Relaxed structures: R-3m Bi2Te3(0001) on C2/m AlNbO4(20-1)

5 cells of Bi2Te3(0001) on 3 of AlNbO4(20-1), with [10-10] along [1-12]; the film is strained by +4.6% and −4.9% in the plane and +0.5% along its normal. The learned potential PET-MAD placed the film on the substrate, for up to three pairs of terminations. DFT then relaxed up to 6 Å on each side of the interface, with the rest of the substrate held and the rest of the film rigid, and the same atoms of each slab alone.

The strained slab of R-3m Bi2Te3(0001) alone (30 Bi and 45 Te atoms), relaxed in r2SCAN+rVV10:
75
Lattice="-1.8774 7.3836 0 -11.2646 0 0 0 0 43.2" pbc="T T F"
Te -7.208 0.447 7.265
Te -3.079 1.924 7.262
Te -10.21 3.401 7.266
Te -6.083 4.881 7.264
Te -1.95 6.356 7.265
Bi -9.668 0.927 8.97
Bi -5.541 2.405 8.967
Bi -1.408 3.88 8.969
Bi -8.542 5.358 8.97
Bi -4.41 6.834 8.97
Te -0.885 1.39 11.03
Te -8.02 2.868 11.03
Te -3.891 4.343 11.029
Te -11.025 5.821 11.03
Te -6.895 7.299 11.029
Bi -7.527 0.369 13.065
Bi -3.397 1.846 13.065
Bi -10.531 3.323 13.065
Bi -6.401 4.8 13.065
Bi -2.27 6.276 13.065
Te -9.96 0.852 14.786
Te -5.83 2.329 14.786
Te -1.699 3.806 14.786
Te -8.834 5.283 14.786
Te -4.703 6.759 14.786
Te -0.879 1.395 17.836
Te -8.013 2.871 17.836
Te -3.883 4.348 17.836
Te -11.017 5.825 17.836
Te -6.887 7.302 17.836
Bi -7.448 0.4 19.556
Bi -3.317 1.877 19.556
Bi -10.452 3.353 19.556
Bi -6.321 4.83 19.556
Bi -2.191 6.307 19.556
Te -9.862 0.878 21.602
Te -5.732 2.355 21.602
Te -1.601 3.831 21.602
Te -8.736 5.308 21.602
Te -4.605 6.785 21.602
Bi -1.019 1.354 23.645
Bi -8.153 2.831 23.645
Bi -4.023 4.307 23.645
Bi -11.157 5.784 23.645
Bi -7.027 7.261 23.645
Te -7.582 0.36 25.365
Te -3.452 1.837 25.365
Te -10.586 3.314 25.365
Te -6.456 4.79 25.365
Te -2.325 6.267 25.365
Te -9.765 0.902 28.415
Te -5.635 2.379 28.415
Te -1.505 3.856 28.415
Te -8.639 5.333 28.415
Te -4.508 6.809 28.415
Bi -0.939 1.385 30.135
Bi -8.074 2.861 30.135
Bi -3.943 4.338 30.135
Bi -11.078 5.815 30.135
Bi -6.947 7.291 30.135
Te -7.579 0.364 32.172
Te -3.448 1.841 32.172
Te -10.582 3.317 32.172
Te -6.452 4.794 32.172
Te -2.322 6.271 32.172
Bi -10.062 0.826 34.232
Bi -5.932 2.303 34.232
Bi -1.801 3.779 34.232
Bi -8.936 5.256 34.232
Bi -4.805 6.733 34.232
Te -1.257 1.305 35.938
Te -8.391 2.781 35.938
Te -4.261 4.258 35.938
Te -11.395 5.735 35.938
Te -7.264 7.212 35.938
